Relaxed structures from a DFT study of an adlayer of atomic Al on Al-terminated Ni2Al3(10-11)

They can include metastable forms and reference structures, such as a clean host or a free molecule. Learned potentials proposed many of the starting structures, and made any amorphous part.

A slab (Al65Ni30), relaxed in rev-vdW-DF2 with the first 50 atoms held:
95
Lattice="11.7163 0 0 -5.5533 10.3166 0 0 0 22.5" pbc="T T F"
Al 5.361 1.13 6
Al 1.908 3.193 6
Al -1.546 5.256 6
Al 6.716 7.32 6
Al 3.262 9.383 6
Al 2.685 0.572 6.107
Al 8.154 1.882 6.054
Al -0.769 2.635 6.107
Al 4.7 3.946 6.054
Al 7.493 4.698 6.107
Al 1.246 6.009 6.054
Al 4.039 6.762 6.107
Al -2.208 8.072 6.054
Al 0.585 8.825 6.107
Al 6.055 10.136 6.054
Ni 9.837 0.777 7.418
Ni 6.383 2.841 7.418
Ni 2.929 4.904 7.418
Ni -0.524 6.967 7.418
Ni -3.978 9.031 7.418
Ni 7.162 0.221 7.528
Ni 3.708 2.284 7.528
Ni 0.254 4.348 7.528
Ni -3.2 6.411 7.528
Ni 5.063 8.474 7.528
Al 2.598 0.427 8.839
Al -0.856 2.49 8.839
Al 7.407 4.553 8.839
Al 3.953 6.617 8.839
Al 0.499 8.68 8.839
Al 5.391 1.179 8.892
Al 8.184 1.932 8.946
Al 1.937 3.243 8.892
Al 4.73 3.995 8.946
Al -1.517 5.306 8.892
Al 1.276 6.059 8.946
Al 6.746 7.369 8.892
Al -2.178 8.122 8.946
Al 3.292 9.433 8.892
Al 6.085 10.185 8.946
Ni 7.074 0.074 10.257
Ni 3.62 2.138 10.257
Ni 0.166 4.201 10.257
Ni -3.287 6.264 10.257
Ni 4.975 8.328 10.257
Ni 0.945 1.582 10.366
Ni 9.207 3.645 10.366
Ni 5.753 5.708 10.366
Ni 2.299 7.771 10.366
Ni -1.155 9.835 10.366
Al -2.243 7.991 11.635
Al 2.628 0.448 11.709
Al 8.1 1.8 11.652
Al -0.854 2.514 11.716
Al 1.965 3.29 11.734
Al 4.65 3.856 11.659
Al 7.414 4.559 11.698
Al 1.173 5.926 11.654
Al 3.989 6.673 11.733
Al 6.803 7.404 11.738
Al 0.517 8.722 11.741
Al 5.984 10.019 11.691
Al 5.407 1.216 11.825
Al -1.515 5.33 11.812
Al 3.296 9.483 11.773
Ni 0.839 1.399 13.061
Ni 2.207 7.601 13.137
Ni 9.1 3.464 13.22
Ni 2.975 4.999 13.154
Ni 5.66 5.553 13.181
Ni -0.506 7.051 13.215
Ni -3.926 9.113 13.207
Ni -1.257 9.656 13.245
Ni 9.89 0.832 13.252
Ni 6.433 2.945 13.27
Al 7.972 1.567 14.416
Al 1.876 3.188 14.37
Al 7.555 4.84 14.442
Al 6.592 7.428 14.413
Al -2.419 7.75 14.401
Al 2.652 0.568 14.493
Al -0.768 2.584 14.505
Al 4.57 3.781 14.489
Al 1.115 5.871 14.483
Al 3.396 9.314 14.492
Al 5.328 1.146 14.613
Al -1.505 5.211 14.596
Al 4.028 6.675 14.593
Al 0.613 8.846 14.553
Al 6.05 10.083 14.683
Al 2.245 7.689 16.328
Al 2.812 4.881 16.387
Al 0.935 1.541 16.457
Al 3.583 2.197 16.504
Al 0.183 4.174 16.52

A slab (Al65Ni30), relaxed in rev-vdW-DF2 with the first 50 atoms held:
95
Lattice="11.7163 0 0 -5.5533 10.3166 0 0 0 22.5" pbc="T T F"
Al 5.361 1.13 6
Al 1.908 3.193 6
Al -1.546 5.256 6
Al 6.716 7.32 6
Al 3.262 9.383 6
Al 2.685 0.572 6.107
Al 8.154 1.882 6.054
Al -0.769 2.635 6.107
Al 4.7 3.946 6.054
Al 7.493 4.698 6.107
Al 1.246 6.009 6.054
Al 4.039 6.762 6.107
Al -2.208 8.072 6.054
Al 0.585 8.825 6.107
Al 6.055 10.136 6.054
Ni 9.837 0.777 7.418
Ni 6.383 2.841 7.418
Ni 2.929 4.904 7.418
Ni -0.524 6.967 7.418
Ni -3.978 9.031 7.418
Ni 7.162 0.221 7.528
Ni 3.708 2.284 7.528
Ni 0.254 4.348 7.528
Ni -3.2 6.411 7.528
Ni 5.063 8.474 7.528
Al 2.598 0.427 8.839
Al -0.856 2.49 8.839
Al 7.407 4.553 8.839
Al 3.953 6.617 8.839
Al 0.499 8.68 8.839
Al 5.391 1.179 8.892
Al 8.184 1.932 8.946
Al 1.937 3.243 8.892
Al 4.73 3.995 8.946
Al -1.517 5.306 8.892
Al 1.276 6.059 8.946
Al 6.746 7.369 8.892
Al -2.178 8.122 8.946
Al 3.292 9.433 8.892
Al 6.085 10.185 8.946
Ni 7.074 0.074 10.257
Ni 3.62 2.138 10.257
Ni 0.166 4.201 10.257
Ni -3.287 6.264 10.257
Ni 4.975 8.328 10.257
Ni 0.945 1.582 10.366
Ni 9.207 3.645 10.366
Ni 5.753 5.708 10.366
Ni 2.299 7.771 10.366
Ni -1.155 9.835 10.366
Al 8.117 1.786 11.639
Al 1.192 5.924 11.639
Al 5.99 10.05 11.643
Al 2.615 0.471 11.74
Al 4.653 3.849 11.654
Al 7.433 4.58 11.703
Al 3.985 6.666 11.718
Al -2.271 7.983 11.684
Al 0.518 8.722 11.717
Al 5.422 1.218 11.786
Al -0.83 2.533 11.758
Al 1.96 3.282 11.75
Al -1.494 5.348 11.751
Al 6.773 7.413 11.765
Al 3.306 9.464 11.803
Ni 0.809 1.373 13.156
Ni 6.447 2.943 13.21
Ni 9.109 3.444 13.186
Ni 2.997 4.991 13.164
Ni 5.664 5.53 13.161
Ni -0.498 7.065 13.17
Ni 2.205 7.601 13.152
Ni -1.268 9.693 13.17
Ni 9.867 0.832 13.289
Ni -3.899 9.093 13.286
Al 7.963 1.626 14.426
Al 1.869 3.142 14.417
Al -1.561 5.226 14.431
Al 1.111 5.788 14.383
Al 5.913 9.847 14.437
Al 5.33 1.162 14.539
Al 4.604 3.77 14.487
Al 7.524 4.727 14.481
Al 4.081 6.733 14.534
Al 6.762 7.272 14.459
Al 0.558 8.868 14.508
Al 2.642 0.565 14.578
Al -0.791 2.574 14.612
Al -2.267 7.918 14.621
Al 3.243 9.348 14.557
Al 2.203 7.6 16.321
Al 3.629 2.192 16.413
Al 2.824 4.793 16.377
Al -0.511 6.903 16.376
Al 0.134 4.223 16.472

A slab (Al68Ni30), relaxed in rev-vdW-DF2 with the first 50 atoms held:
98
Lattice="11.7163 0 0 -5.5533 10.3166 0 0 0 22.5" pbc="T T F"
Al 5.361 1.13 6
Al 1.908 3.193 6
Al -1.546 5.256 6
Al 6.716 7.32 6
Al 3.262 9.383 6
Al 2.685 0.572 6.107
Al 8.154 1.882 6.054
Al -0.769 2.635 6.107
Al 4.7 3.946 6.054
Al 7.493 4.698 6.107
Al 1.246 6.009 6.054
Al 4.039 6.762 6.107
Al -2.208 8.072 6.054
Al 0.585 8.825 6.107
Al 6.055 10.136 6.054
Ni 9.837 0.777 7.418
Ni 6.383 2.841 7.418
Ni 2.929 4.904 7.418
Ni -0.524 6.967 7.418
Ni -3.978 9.031 7.418
Ni 7.162 0.221 7.528
Ni 3.708 2.284 7.528
Ni 0.254 4.348 7.528
Ni -3.2 6.411 7.528
Ni 5.063 8.474 7.528
Al 2.598 0.427 8.839
Al -0.856 2.49 8.839
Al 7.407 4.553 8.839
Al 3.953 6.617 8.839
Al 0.499 8.68 8.839
Al 5.391 1.179 8.892
Al 8.184 1.932 8.946
Al 1.937 3.243 8.892
Al 4.73 3.995 8.946
Al -1.517 5.306 8.892
Al 1.276 6.059 8.946
Al 6.746 7.369 8.892
Al -2.178 8.122 8.946
Al 3.292 9.433 8.892
Al 6.085 10.185 8.946
Ni 7.074 0.074 10.257
Ni 3.62 2.138 10.257
Ni 0.166 4.201 10.257
Ni -3.287 6.264 10.257
Ni 4.975 8.328 10.257
Ni 0.945 1.582 10.366
Ni 9.207 3.645 10.366
Ni 5.753 5.708 10.366
Ni 2.299 7.771 10.366
Ni -1.155 9.835 10.366
Al 1.187 5.925 11.646
Al 5.992 10.061 11.645
Al 2.607 0.466 11.728
Al 5.424 1.234 11.733
Al 8.116 1.796 11.661
Al 4.654 3.863 11.654
Al 3.996 6.67 11.734
Al 6.761 7.426 11.749
Al -2.28 7.97 11.671
Al 0.519 8.712 11.705
Al -0.824 2.54 11.766
Al 1.963 3.284 11.761
Al 7.444 4.615 11.753
Al -1.488 5.338 11.764
Al 3.312 9.476 11.789
Ni 2.221 7.601 13.143
Ni -1.276 9.672 13.112
Ni 0.829 1.381 13.197
Ni 6.446 2.936 13.17
Ni 9.101 3.474 13.2
Ni 2.987 4.994 13.192
Ni 5.666 5.557 13.161
Ni -0.52 7.064 13.18
Ni 9.885 0.847 13.29
Ni -3.925 9.09 13.256
Al 5.333 1.142 14.381
Al 1.11 5.814 14.411
Al 6.785 7.245 14.443
Al 0.563 8.818 14.448
Al 8.04 1.708 14.523
Al 1.913 3.139 14.454
Al 4.619 3.828 14.49
Al -1.61 5.274 14.478
Al 3.232 9.372 14.535
Al 5.911 9.845 14.453
Al 2.674 0.535 14.568
Al -0.775 2.617 14.607
Al 4.049 6.734 14.609
Al -2.28 7.967 14.638
Al 7.441 4.617 14.683
Al 6.374 2.795 16.427
Al 2.801 4.868 16.439
Al 7.017 0.072 16.541
Al 3.712 2.193 16.502
Al 0.138 4.253 16.477
Al -0.461 6.921 16.453
Al 2.187 7.706 16.513
Al -1.15 9.765 16.541

A slab (Al68Ni30), relaxed in rev-vdW-DF2 with the first 50 atoms held:
98
Lattice="11.7163 0 0 -5.5533 10.3166 0 0 0 22.5" pbc="T T F"
Al 5.361 1.13 6
Al 1.908 3.193 6
Al -1.546 5.256 6
Al 6.716 7.32 6
Al 3.262 9.383 6
Al 2.685 0.572 6.107
Al 8.154 1.882 6.054
Al -0.769 2.635 6.107
Al 4.7 3.946 6.054
Al 7.493 4.698 6.107
Al 1.246 6.009 6.054
Al 4.039 6.762 6.107
Al -2.208 8.072 6.054
Al 0.585 8.825 6.107
Al 6.055 10.136 6.054
Ni 9.837 0.777 7.418
Ni 6.383 2.841 7.418
Ni 2.929 4.904 7.418
Ni -0.524 6.967 7.418
Ni -3.978 9.031 7.418
Ni 7.162 0.221 7.528
Ni 3.708 2.284 7.528
Ni 0.254 4.348 7.528
Ni -3.2 6.411 7.528
Ni 5.063 8.474 7.528
Al 2.598 0.427 8.839
Al -0.856 2.49 8.839
Al 7.407 4.553 8.839
Al 3.953 6.617 8.839
Al 0.499 8.68 8.839
Al 5.391 1.179 8.892
Al 8.184 1.932 8.946
Al 1.937 3.243 8.892
Al 4.73 3.995 8.946
Al -1.517 5.306 8.892
Al 1.276 6.059 8.946
Al 6.746 7.369 8.892
Al -2.178 8.122 8.946
Al 3.292 9.433 8.892
Al 6.085 10.185 8.946
Ni 7.074 0.074 10.257
Ni 3.62 2.138 10.257
Ni 0.166 4.201 10.257
Ni -3.287 6.264 10.257
Ni 4.975 8.328 10.257
Ni 0.945 1.582 10.366
Ni 9.207 3.645 10.366
Ni 5.753 5.708 10.366
Ni 2.299 7.771 10.366
Ni -1.155 9.835 10.366
Al 1.192 5.92 11.649
Al 2.613 0.457 11.713
Al 8.1 1.793 11.701
Al -0.848 2.523 11.723
Al 1.967 3.291 11.742
Al 4.662 3.856 11.673
Al 7.421 4.577 11.712
Al 3.995 6.662 11.728
Al 6.779 7.406 11.749
Al -2.281 7.973 11.675
Al 0.516 8.702 11.699
Al 5.982 10.032 11.692
Al 5.419 1.228 11.767
Al -1.501 5.343 11.787
Al 3.306 9.488 11.774
Ni 0.837 1.409 13.103
Ni 2.233 7.607 13.109
Ni -1.255 9.671 13.102
Ni 9.106 3.486 13.241
Ni 3.013 4.984 13.204
Ni 5.654 5.559 13.194
Ni -0.511 7.066 13.224
Ni -3.948 9.104 13.225
Ni 9.887 0.867 13.266
Ni 6.455 2.952 13.258
Al 1.943 3.154 14.386
Al 1.159 5.856 14.429
Al 6.68 7.374 14.446
Al 0.615 8.872 14.424
Al 2.674 0.513 14.507
Al 5.344 1.174 14.463
Al -0.75 2.63 14.533
Al 7.511 4.788 14.505
Al -1.541 5.266 14.537
Al 3.316 9.372 14.488
Al 8.05 1.725 14.621
Al 4.63 3.799 14.575
Al 4.029 6.742 14.611
Al -2.307 7.983 14.622
Al 6.014 10.066 14.681
Al 7.14 0.096 16.53
Al 0.909 1.546 16.491
Al 3.564 2.129 16.527
Al 0.242 4.256 16.51
Al 2.872 4.9 16.45
Al -0.45 6.974 16.48
Al 2.195 7.748 16.452
Al -1.073 9.809 16.501

A slab (Al68Ni30), relaxed in rev-vdW-DF2 with the first 50 atoms held:
98
Lattice="11.7163 0 0 -5.5533 10.3166 0 0 0 22.5" pbc="T T F"
Al 5.361 1.13 6
Al 1.908 3.193 6
Al -1.546 5.256 6
Al 6.716 7.32 6
Al 3.262 9.383 6
Al 2.685 0.572 6.107
Al 8.154 1.882 6.054
Al -0.769 2.635 6.107
Al 4.7 3.946 6.054
Al 7.493 4.698 6.107
Al 1.246 6.009 6.054
Al 4.039 6.762 6.107
Al -2.208 8.072 6.054
Al 0.585 8.825 6.107
Al 6.055 10.136 6.054
Ni 9.837 0.777 7.418
Ni 6.383 2.841 7.418
Ni 2.929 4.904 7.418
Ni -0.524 6.967 7.418
Ni -3.978 9.031 7.418
Ni 7.162 0.221 7.528
Ni 3.708 2.284 7.528
Ni 0.254 4.348 7.528
Ni -3.2 6.411 7.528
Ni 5.063 8.474 7.528
Al 2.598 0.427 8.839
Al -0.856 2.49 8.839
Al 7.407 4.553 8.839
Al 3.953 6.617 8.839
Al 0.499 8.68 8.839
Al 5.391 1.179 8.892
Al 8.184 1.932 8.946
Al 1.937 3.243 8.892
Al 4.73 3.995 8.946
Al -1.517 5.306 8.892
Al 1.276 6.059 8.946
Al 6.746 7.369 8.892
Al -2.178 8.122 8.946
Al 3.292 9.433 8.892
Al 6.085 10.185 8.946
Ni 7.074 0.074 10.257
Ni 3.62 2.138 10.257
Ni 0.166 4.201 10.257
Ni -3.287 6.264 10.257
Ni 4.975 8.328 10.257
Ni 0.945 1.582 10.366
Ni 9.207 3.645 10.366
Ni 5.753 5.708 10.366
Ni 2.299 7.771 10.366
Ni -1.155 9.835 10.366
Al 2.623 0.447 11.693
Al 8.088 1.787 11.681
Al -0.844 2.538 11.698
Al 1.974 3.303 11.745
Al 4.659 3.859 11.68
Al 7.421 4.575 11.708
Al 1.193 5.929 11.671
Al -2.254 7.967 11.666
Al 5.992 10.022 11.654
Al 5.408 1.223 11.774
Al -1.494 5.335 11.805
Al 3.987 6.679 11.775
Al 6.779 7.4 11.762
Al 0.527 8.729 11.756
Al 3.317 9.476 11.751
Ni 0.848 1.44 13.011
Ni 9.872 0.868 13.153
Ni 9.128 3.471 13.164
Ni 3.001 4.99 13.227
Ni 5.667 5.537 13.208
Ni -0.495 7.048 13.242
Ni 2.188 7.607 13.214
Ni -3.934 9.088 13.188
Ni -1.279 9.671 13.152
Ni 6.47 2.924 13.27
Al 2.616 0.59 14.445
Al 1.869 3.153 14.418
Al 3.244 9.376 14.449
Al 5.4 1.132 14.477
Al -0.773 2.566 14.528
Al 4.632 3.764 14.548
Al 7.566 4.761 14.481
Al 1.139 5.868 14.529
Al 6.658 7.352 14.482
Al 5.994 10.093 14.462
Al 8.094 1.736 14.623
Al -1.513 5.218 14.594
Al -2.323 7.856 14.566
Al 0.545 8.807 14.617
Al 3.99 6.698 14.693
Al 9.797 0.735 16.42
Al 2.887 4.821 16.425
Al -4.021 9.124 16.4
Al -1.226 9.769 16.382
Al 3.58 2.106 16.496
Al 0.204 4.233 16.515
Al 5.025 8.461 16.47
Al 0.863 1.598 16.709

A slab (Al70Ni30), relaxed in rev-vdW-DF2 with the first 50 atoms held:
100
Lattice="11.7163 0 0 -5.5533 10.3166 0 0 0 22.5" pbc="T T F"
Al 5.361 1.13 6
Al 1.908 3.193 6
Al -1.546 5.256 6
Al 6.716 7.32 6
Al 3.262 9.383 6
Al 2.685 0.572 6.107
Al 8.154 1.882 6.054
Al -0.769 2.635 6.107
Al 4.7 3.946 6.054
Al 7.493 4.698 6.107
Al 1.246 6.009 6.054
Al 4.039 6.762 6.107
Al -2.208 8.072 6.054
Al 0.585 8.825 6.107
Al 6.055 10.136 6.054
Ni 9.837 0.777 7.418
Ni 6.383 2.841 7.418
Ni 2.929 4.904 7.418
Ni -0.524 6.967 7.418
Ni -3.978 9.031 7.418
Ni 7.162 0.221 7.528
Ni 3.708 2.284 7.528
Ni 0.254 4.348 7.528
Ni -3.2 6.411 7.528
Ni 5.063 8.474 7.528
Al 2.598 0.427 8.839
Al -0.856 2.49 8.839
Al 7.407 4.553 8.839
Al 3.953 6.617 8.839
Al 0.499 8.68 8.839
Al 5.391 1.179 8.892
Al 8.184 1.932 8.946
Al 1.937 3.243 8.892
Al 4.73 3.995 8.946
Al -1.517 5.306 8.892
Al 1.276 6.059 8.946
Al 6.746 7.369 8.892
Al -2.178 8.122 8.946
Al 3.292 9.433 8.892
Al 6.085 10.185 8.946
Ni 7.074 0.074 10.257
Ni 3.62 2.138 10.257
Ni 0.166 4.201 10.257
Ni -3.287 6.264 10.257
Ni 4.975 8.328 10.257
Ni 0.945 1.582 10.366
Ni 9.207 3.645 10.366
Ni 5.753 5.708 10.366
Ni 2.299 7.771 10.366
Ni -1.155 9.835 10.366
Al 8.1 1.792 11.654
Al 4.646 3.855 11.654
Al 1.192 5.918 11.654
Al -2.262 7.981 11.654
Al 6 10.044 11.654
Al 2.639 0.494 11.753
Al 5.416 1.22 11.761
Al -0.815 2.558 11.754
Al 1.962 3.284 11.76
Al 7.447 4.621 11.753
Al -1.493 5.347 11.76
Al 3.994 6.685 11.754
Al 6.771 7.41 11.76
Al 0.539 8.747 11.753
Al 3.316 9.474 11.76
Ni 9.885 0.857 13.176
Ni 0.839 1.404 13.165
Ni 6.431 2.921 13.176
Ni 9.101 3.468 13.165
Ni 2.977 4.984 13.176
Ni 5.647 5.531 13.165
Ni -0.477 7.047 13.176
Ni 2.193 7.594 13.164
Ni -3.93 9.11 13.176
Ni -1.26 9.658 13.165
Al 5.33 1.078 14.456
Al 8.067 1.737 14.501
Al 1.877 3.142 14.454
Al 4.614 3.8 14.502
Al -1.577 5.205 14.455
Al 1.16 5.864 14.502
Al 6.685 7.269 14.455
Al -2.294 7.927 14.502
Al 3.232 9.331 14.454
Al 5.968 9.991 14.502
Al 2.625 0.472 14.678
Al -0.829 2.535 14.68
Al 7.434 4.599 14.678
Al 3.98 6.662 14.679
Al 0.526 8.725 14.678
Al 7.101 0.121 16.511
Al 9.776 0.674 16.462
Al 3.648 2.184 16.511
Al 6.322 2.738 16.462
Al 0.194 4.248 16.511
Al 2.868 4.801 16.462
Al -3.259 6.311 16.511
Al -0.586 6.864 16.462
Al 5.004 8.374 16.511
Al -4.04 8.927 16.462

A slab (Al70Ni30), relaxed in rev-vdW-DF2 with the first 50 atoms held:
100
Lattice="11.7163 0 0 -5.5533 10.3166 0 0 0 22.5" pbc="T T F"
Al 5.361 1.13 6
Al 1.908 3.193 6
Al -1.546 5.256 6
Al 6.716 7.32 6
Al 3.262 9.383 6
Al 2.685 0.572 6.107
Al 8.154 1.882 6.054
Al -0.769 2.635 6.107
Al 4.7 3.946 6.054
Al 7.493 4.698 6.107
Al 1.246 6.009 6.054
Al 4.039 6.762 6.107
Al -2.208 8.072 6.054
Al 0.585 8.825 6.107
Al 6.055 10.136 6.054
Ni 9.837 0.777 7.418
Ni 6.383 2.841 7.418
Ni 2.929 4.904 7.418
Ni -0.524 6.967 7.418
Ni -3.978 9.031 7.418
Ni 7.162 0.221 7.528
Ni 3.708 2.284 7.528
Ni 0.254 4.348 7.528
Ni -3.2 6.411 7.528
Ni 5.063 8.474 7.528
Al 2.598 0.427 8.839
Al -0.856 2.49 8.839
Al 7.407 4.553 8.839
Al 3.953 6.617 8.839
Al 0.499 8.68 8.839
Al 5.391 1.179 8.892
Al 8.184 1.932 8.946
Al 1.937 3.243 8.892
Al 4.73 3.995 8.946
Al -1.517 5.306 8.892
Al 1.276 6.059 8.946
Al 6.746 7.369 8.892
Al -2.178 8.122 8.946
Al 3.292 9.433 8.892
Al 6.085 10.185 8.946
Ni 7.074 0.074 10.257
Ni 3.62 2.138 10.257
Ni 0.166 4.201 10.257
Ni -3.287 6.264 10.257
Ni 4.975 8.328 10.257
Ni 0.945 1.582 10.366
Ni 9.207 3.645 10.366
Ni 5.753 5.708 10.366
Ni 2.299 7.771 10.366
Ni -1.155 9.835 10.366
Al 1.187 5.925 11.648
Al 6.007 10.045 11.637
Al 2.607 0.467 11.722
Al 5.42 1.232 11.746
Al 8.111 1.777 11.678
Al -0.83 2.517 11.729
Al 4.646 3.859 11.674
Al 7.43 4.592 11.728
Al 3.976 6.654 11.732
Al -2.284 7.98 11.658
Al 0.529 8.722 11.711
Al 1.957 3.281 11.783
Al -1.493 5.344 11.753
Al 6.763 7.405 11.797
Al 3.32 9.464 11.783
Ni 9.114 3.471 13.137
Ni -0.507 7.072 13.142
Ni -1.265 9.684 13.098
Ni 0.831 1.381 13.188
Ni 6.455 2.919 13.213
Ni 2.962 4.987 13.242
Ni 5.659 5.57 13.16
Ni 2.214 7.606 13.152
Ni -3.924 9.098 13.231
Ni 9.898 0.837 13.251
Al 5.369 1.122 14.412
Al -1.594 5.3 14.431
Al 5.919 9.859 14.45
Al 1.889 3.127 14.499
Al 4.637 3.83 14.529
Al 1.09 5.866 14.462
Al 0.523 8.784 14.489
Al 3.22 9.39 14.522
Al 2.671 0.522 14.574
Al 8.133 1.756 14.601
Al -0.782 2.632 14.554
Al 7.442 4.656 14.559
Al 4.062 6.756 14.606
Al 6.771 7.287 14.581
Al -2.261 7.999 14.598
Al 2.852 4.877 16.433
Al 3.683 2.204 16.518
Al 6.402 2.724 16.524
Al 0.165 4.275 16.528
Al 2.167 7.668 16.496
Al 7.055 0.028 16.55
Al 9.154 3.697 16.58
Al -3.304 6.298 16.56
Al -0.578 6.933 16.603
Al -1.143 9.842 16.595

A slab (Al70Ni30), relaxed in rev-vdW-DF2 with the first 50 atoms held:
100
Lattice="11.7163 0 0 -5.5533 10.3166 0 0 0 22.5" pbc="T T F"
Al 5.361 1.13 6
Al 1.908 3.193 6
Al -1.546 5.256 6
Al 6.716 7.32 6
Al 3.262 9.383 6
Al 2.685 0.572 6.107
Al 8.154 1.882 6.054
Al -0.769 2.635 6.107
Al 4.7 3.946 6.054
Al 7.493 4.698 6.107
Al 1.246 6.009 6.054
Al 4.039 6.762 6.107
Al -2.208 8.072 6.054
Al 0.585 8.825 6.107
Al 6.055 10.136 6.054
Ni 9.837 0.777 7.418
Ni 6.383 2.841 7.418
Ni 2.929 4.904 7.418
Ni -0.524 6.967 7.418
Ni -3.978 9.031 7.418
Ni 7.162 0.221 7.528
Ni 3.708 2.284 7.528
Ni 0.254 4.348 7.528
Ni -3.2 6.411 7.528
Ni 5.063 8.474 7.528
Al 2.598 0.427 8.839
Al -0.856 2.49 8.839
Al 7.407 4.553 8.839
Al 3.953 6.617 8.839
Al 0.499 8.68 8.839
Al 5.391 1.179 8.892
Al 8.184 1.932 8.946
Al 1.937 3.243 8.892
Al 4.73 3.995 8.946
Al -1.517 5.306 8.892
Al 1.276 6.059 8.946
Al 6.746 7.369 8.892
Al -2.178 8.122 8.946
Al 3.292 9.433 8.892
Al 6.085 10.185 8.946
Ni 7.074 0.074 10.257
Ni 3.62 2.138 10.257
Ni 0.166 4.201 10.257
Ni -3.287 6.264 10.257
Ni 4.975 8.328 10.257
Ni 0.945 1.582 10.366
Ni 9.207 3.645 10.366
Ni 5.753 5.708 10.366
Ni 2.299 7.771 10.366
Ni -1.155 9.835 10.366
Al 2.635 0.465 11.713
Al 8.103 1.788 11.651
Al -0.831 2.544 11.707
Al 1.966 3.3 11.748
Al 4.647 3.863 11.668
Al 7.44 4.609 11.741
Al 1.177 5.932 11.674
Al -2.258 7.968 11.677
Al 6.001 10.025 11.654
Al 5.415 1.221 11.77
Al -1.493 5.337 11.798
Al 3.984 6.677 11.757
Al 6.776 7.412 11.753
Al 0.524 8.725 11.753
Al 3.309 9.467 11.758
Ni 9.906 0.839 13.138
Ni 0.868 1.426 13.065
Ni 6.448 2.92 13.208
Ni 9.105 3.465 13.163
Ni 2.98 5.001 13.215
Ni 5.661 5.553 13.168
Ni 2.187 7.598 13.185
Ni -3.928 9.112 13.171
Ni -1.269 9.666 13.153
Ni -0.511 7.066 13.294
Al 1.901 3.154 14.422
Al 6.697 7.306 14.449
Al 5.311 1.103 14.469
Al 8.081 1.664 14.472
Al -0.759 2.555 14.49
Al 4.641 3.817 14.524
Al -1.579 5.265 14.536
Al 1.122 5.862 14.544
Al 3.301 9.34 14.471
Al 6.004 10.068 14.514
Al 2.643 0.52 14.57
Al 7.466 4.672 14.627
Al -2.318 7.954 14.621
Al 0.572 8.819 14.601
Al 3.996 6.689 14.673
Al 2.838 4.865 16.444
Al -4.013 8.968 16.428
Al 7.077 0.073 16.514
Al 3.629 2.245 16.544
Al 6.416 2.718 16.452
Al 9.202 3.513 16.48
Al 0.167 4.169 16.501
Al 5.073 8.378 16.474
Al 9.782 0.717 16.604
Al 0.925 1.524 16.71

A slab (Al73Ni30), relaxed in rev-vdW-DF2 with the first 50 atoms held:
103
Lattice="11.7163 0 0 -5.5533 10.3166 0 0 0 22.5" pbc="T T F"
Al 5.361 1.13 6
Al 1.908 3.193 6
Al -1.546 5.256 6
Al 6.716 7.32 6
Al 3.262 9.383 6
Al 2.685 0.572 6.107
Al 8.154 1.882 6.054
Al -0.769 2.635 6.107
Al 4.7 3.946 6.054
Al 7.493 4.698 6.107
Al 1.246 6.009 6.054
Al 4.039 6.762 6.107
Al -2.208 8.072 6.054
Al 0.585 8.825 6.107
Al 6.055 10.136 6.054
Ni 9.837 0.777 7.418
Ni 6.383 2.841 7.418
Ni 2.929 4.904 7.418
Ni -0.524 6.967 7.418
Ni -3.978 9.031 7.418
Ni 7.162 0.221 7.528
Ni 3.708 2.284 7.528
Ni 0.254 4.348 7.528
Ni -3.2 6.411 7.528
Ni 5.063 8.474 7.528
Al 2.598 0.427 8.839
Al -0.856 2.49 8.839
Al 7.407 4.553 8.839
Al 3.953 6.617 8.839
Al 0.499 8.68 8.839
Al 5.391 1.179 8.892
Al 8.184 1.932 8.946
Al 1.937 3.243 8.892
Al 4.73 3.995 8.946
Al -1.517 5.306 8.892
Al 1.276 6.059 8.946
Al 6.746 7.369 8.892
Al -2.178 8.122 8.946
Al 3.292 9.433 8.892
Al 6.085 10.185 8.946
Ni 7.074 0.074 10.257
Ni 3.62 2.138 10.257
Ni 0.166 4.201 10.257
Ni -3.287 6.264 10.257
Ni 4.975 8.328 10.257
Ni 0.945 1.582 10.366
Ni 9.207 3.645 10.366
Ni 5.753 5.708 10.366
Ni 2.299 7.771 10.366
Ni -1.155 9.835 10.366
Al 2.623 0.473 11.716
Al 8.099 1.79 11.664
Al -0.84 2.528 11.73
Al 4.656 3.845 11.677
Al 7.429 4.592 11.722
Al 1.188 5.901 11.663
Al 3.978 6.645 11.718
Al -2.262 7.975 11.658
Al 0.52 8.717 11.715
Al 5.996 10.046 11.657
Al 5.42 1.221 11.784
Al 1.965 3.28 11.766
Al -1.502 5.334 11.785
Al 6.776 7.412 11.756
Al 3.315 9.474 11.761
Ni 0.838 1.426 13.116
Ni 5.658 5.556 13.148
Ni 2.194 7.595 13.092
Ni -1.236 9.686 13.111
Ni 9.883 0.843 13.236
Ni 6.446 2.934 13.232
Ni 9.096 3.465 13.169
Ni 2.996 4.968 13.218
Ni -0.493 7.036 13.202
Ni -3.919 9.124 13.17
Al 2.663 0.526 14.546
Al 5.361 1.138 14.533
Al 1.908 3.171 14.466
Al -1.561 5.234 14.53
Al 6.71 7.358 14.452
Al -2.268 7.988 14.549
Al 0.553 8.767 14.543
Al 3.255 9.326 14.453
Al 8.048 1.731 14.569
Al -0.807 2.6 14.589
Al 4.678 3.827 14.628
Al 7.484 4.688 14.567
Al 1.182 5.905 14.552
Al 3.989 6.726 14.553
Al 6.031 10.022 14.56
Al 7.112 0.044 16.539
Al 9.818 0.727 16.486
Al -3.273 6.337 16.531
Al 3.581 2.139 16.57
Al 0.22 4.249 16.56
Al 2.934 4.876 16.603
Al 5.758 5.716 16.593
Al -0.542 6.974 16.643
Al 4.996 8.358 16.612
Al 0.895 1.565 16.731
Al 2.234 7.691 16.737
Al -3.919 9.052 16.668
Al -1.143 9.81 16.737
